Relaxed surfaces of TiNbGa (P63/mmc)

Miller indices refer to the conventional cell with roughly a = 4.6 Å, c = 5.4 Å. A slab's termination, or an adsorbate's site, needn't be the most stable one. Unless it was free, the lattice is the bulk crystal's, which may come from another functional.

A (11-20) slab with Cl added as an adsorbate (ClGa16Nb16Ti16), relaxed in RPBE with the first 24 atoms held:
49
Lattice="5.4732 7.9998 0 -5.4732 7.9998 0 0 0 21.708" pbc="T T F"
Ga 1.368 2.548 5.973
Ga -1.368 5.452 5.973
Ga 1.368 10.548 5.973
Ga -1.368 13.452 5.973
Ti -1.368 2.731 6.223
Ti 1.368 5.268 6.223
Ti -1.368 10.731 6.223
Ti 1.368 13.268 6.223
Nb 0 0 6.285
Nb -2.737 8 6.285
Nb 0 8 6.285
Nb 2.737 8 6.285
Nb -2.737 4 8.389
Nb 0 4 8.389
Nb 2.737 4 8.389
Ti -1.368 6.65 8.431
Ti 4.105 6.65 8.431
Ti -4.105 9.349 8.431
Ti 1.368 9.349 8.431
Nb 0 12 8.389
Ga -4.105 6.667 8.474
Ga 1.368 6.667 8.474
Ga -1.368 9.333 8.474
Ga 4.105 9.333 8.474
Ga 1.371 2.666 10.731
Ga -1.368 5.328 10.73
Ga 1.366 10.666 10.731
Ti -1.368 2.653 10.771
Ti 1.367 5.342 10.755
Nb -2.743 7.997 10.795
Nb 0.006 7.997 10.795
Nb 2.741 7.996 10.823
Nb 5.469 7.996 10.823
Ti -1.368 10.673 10.771
Ga -1.368 13.348 10.792
Ti 1.369 13.342 10.755
Nb 0.003 3.967 12.923
Nb 2.733 11.967 12.923
Nb 2.674 3.964 12.982
Ti -1.368 6.718 12.973
Ti -4.094 9.31 12.991
Ti 1.357 9.31 12.991
Nb 0.063 11.964 12.982
Ga -4.072 6.6 13.138
Ga 1.335 6.6 13.138
Ti 4.105 6.719 13.109
Ga -1.368 9.418 13.187
Ga 4.105 9.435 13.224
Cl -1.368 12.942 14.935

A (11-20) slab with Cl added as an adsorbate (ClGa16Nb16Ti16), relaxed in RPBE with the first 24 atoms held:
49
Lattice="5.4732 7.9998 0 -5.4732 7.9998 0 0 0 21.708" pbc="T T F"
Ga 1.368 2.548 5.973
Ga -1.368 5.452 5.973
Ga 1.368 10.548 5.973
Ga -1.368 13.452 5.973
Ti -1.368 2.731 6.223
Ti 1.368 5.268 6.223
Ti -1.368 10.731 6.223
Ti 1.368 13.268 6.223
Nb 0 0 6.285
Nb -2.737 8 6.285
Nb 0 8 6.285
Nb 2.737 8 6.285
Nb -2.737 4 8.389
Nb 0 4 8.389
Nb 2.737 4 8.389
Ti -1.368 6.65 8.431
Ti 4.105 6.65 8.431
Ti -4.105 9.349 8.431
Ti 1.368 9.349 8.431
Nb 0 12 8.389
Ga -4.105 6.667 8.474
Ga 1.368 6.667 8.474
Ga -1.368 9.333 8.474
Ga 4.105 9.333 8.474
Ti -1.398 2.673 10.745
Ti 1.398 5.327 10.745
Ga 1.35 10.669 10.725
Ga -1.35 13.33 10.725
Ga 1.334 2.668 10.763
Ga -1.334 5.332 10.763
Nb -2.737 8 10.827
Nb 0.004 8.004 10.814
Nb 2.737 8 10.792
Nb 5.469 7.995 10.814
Ti -1.389 10.657 10.766
Ti 1.389 13.342 10.766
Nb -2.715 12.018 12.915
Nb 0 12 12.93
Nb 2.715 11.981 12.915
Ti 4.105 6.711 12.981
Ti -1.364 6.752 12.992
Ti -4.11 9.248 12.992
Ti 1.368 9.288 12.981
Ga 1.388 6.592 13.122
Ga 4.086 9.407 13.122
Nb 0 4 13.223
Ga -4.097 6.538 13.225
Ga -1.376 9.461 13.225
Cl 0 4 15.571
